Relaxed structures from a DFT study of a free-standing (100) film of 6 cation layers cut from non-polar orthorhombic (Pbcn) Hf0.5Zr0.5O2; indexed on a 4.9 × 5.7 × 5.2 Å cell, Hf and Zr in alternate planes, with 2 H2O taken up on each face per 30 Å² cell

They can include metastable forms, forms that only their symmetry keeps from distorting, and reference structures, such as a clean host or a free molecule. Many lattices were held, and may come from another functional. Learned potentials proposed many of the starting structures, and made any amorphous part.

A film (8 H, 6 Hf, 28 O and 6 Zr atoms), relaxed in r2SCAN+rVV10:
48
Lattice="5.2088 0 0 0 5.6945 0 0 0 30" pbc="T T F"
H 2.453 2.591 7.027
H 5.098 3.141 7.022
H 0.776 1.214 7.278
H 3.378 4.446 7.295
O 3.346 2.465 7.392
O 0.75 3.216 7.461
O 0.322 0.472 7.704
O 2.921 5.195 7.705
Zr 3.851 1.12 8.802
Hf 1.265 4.604 8.819
O 2.188 0.58 9.916
O 4.8 5.079 9.894
O 4.843 2.247 10.182
O 2.232 3.4 10.157
Hf 1.304 1.795 11.293
Zr 3.914 3.906 11.289
O 2.986 2.248 12.403
O 0.398 3.406 12.422
O 0.389 0.552 12.626
O 2.979 5.1 12.646
Zr 3.909 1.056 13.762
Hf 1.306 4.643 13.764
O 2.216 0.56 14.893
O 4.833 5.091 14.872
O 4.833 2.244 15.13
O 2.216 3.407 15.108
Hf 1.306 1.796 16.237
Zr 3.909 3.903 16.24
O 2.979 2.253 17.355
O 0.388 3.399 17.376
O 0.398 0.558 17.579
O 2.987 5.095 17.599
Zr 3.914 1.059 18.712
Hf 1.304 4.642 18.709
O 2.233 0.554 19.844
O 4.843 5.095 19.819
O 4.8 2.232 20.107
O 2.188 3.428 20.085
Hf 1.266 1.757 21.182
Zr 3.852 3.967 21.2
O 2.921 2.349 22.298
O 0.322 3.319 22.299
O 0.751 0.367 22.538
O 3.347 5.313 22.609
H 3.378 1.6 22.708
H 0.776 4.06 22.725
H 5.098 0.293 22.978
H 2.454 5.438 22.974

A film (8 H, 6 Hf, 28 O and 6 Zr atoms), relaxed in r2SCAN+rVV10:
48
Lattice="5.2088 0 0 0 5.6945 0 0 0 30.2" pbc="T T F"
H 2.462 2.597 6.997
H 5.108 3.143 6.991
H 0.785 1.206 7.232
H 3.386 4.459 7.25
O 3.356 2.472 7.359
O 0.762 3.218 7.426
O 0.329 0.472 7.666
O 2.927 5.203 7.667
Zr 3.862 1.125 8.766
Hf 1.275 4.606 8.784
O 2.198 0.583 9.88
O 4.81 5.083 9.859
O 4.854 2.252 10.146
O 2.243 3.404 10.122
Hf 1.314 1.797 11.257
Zr 3.924 3.91 11.254
O 2.996 2.251 12.367
O 0.407 3.407 12.387
O 0.398 0.554 12.59
O 2.988 5.103 12.611
Zr 3.919 1.06 13.727
Hf 1.316 4.644 13.728
O 4.844 5.095 14.836
O 2.226 0.562 14.857
O 4.841 2.246 15.096
O 2.225 3.408 15.072
Hf 1.312 1.792 16.202
Zr 3.915 3.914 16.204
O 2.98 2.267 17.325
O 0.394 3.396 17.338
O 0.396 0.556 17.541
O 2.98 5.108 17.553
Zr 3.933 1.084 18.673
Hf 1.322 4.621 18.675
O 4.808 5.063 19.734
O 2.209 0.581 19.777
O 4.839 2.258 20.069
O 2.217 3.428 20.074
Hf 1.297 1.727 21.167
Zr 3.903 4.017 21.202
O 5.145 0.507 22.227
O 3.005 2.263 22.261
O 0.407 3.385 22.286
H 3.701 1.574 22.36
H 1.111 4.063 22.432
O 2.527 5.11 22.362
H 0.294 0.218 23.074
H 2.873 5.41 23.209

A film (8 H, 6 Hf, 28 O and 6 Zr atoms), relaxed in r2SCAN+rVV10:
48
Lattice="5.2088 0 0 0 5.6945 0 0 0 30.2" pbc="T T F"
H 2.46 2.601 7.021
H 5.104 3.143 7.013
H 0.779 1.198 7.24
H 3.38 4.473 7.261
O 3.356 2.476 7.381
O 0.762 3.222 7.441
O 0.321 0.473 7.687
O 2.919 5.211 7.685
Zr 3.857 1.128 8.789
Hf 1.271 4.607 8.803
O 2.194 0.584 9.903
O 4.806 5.085 9.878
O 2.241 3.405 10.142
O 4.853 2.256 10.166
Hf 1.311 1.8 11.279
Zr 3.921 3.913 11.274
O 2.995 2.253 12.386
O 0.404 3.41 12.409
O 0.395 0.556 12.61
O 2.987 5.105 12.633
Zr 3.916 1.064 13.748
Hf 1.314 4.647 13.75
O 2.223 0.566 14.876
O 4.845 5.102 14.863
O 4.838 2.248 15.12
O 2.227 3.409 15.089
Hf 1.313 1.796 16.223
Zr 3.913 3.916 16.225
O 0.404 3.415 17.343
O 2.979 2.273 17.351
O 0.418 0.587 17.595
O 2.972 5.125 17.564
Zr 3.924 1.075 18.696
Hf 1.333 4.607 18.704
O 4.809 5.055 19.708
O 2.257 0.518 19.887
O 4.795 2.303 20.066
O 2.219 3.402 20.094
Hf 1.235 1.745 21.142
Zr 3.93 4.057 21.227
O 5.194 0.399 22.121
O 0.368 3.325 22.323
O 2.926 2.111 22.363
H 4.465 0.943 22.472
H 1.005 4.023 22.603
O 2.674 4.766 22.664
H 2.75 5.629 23.081
H 2.76 2.586 23.187
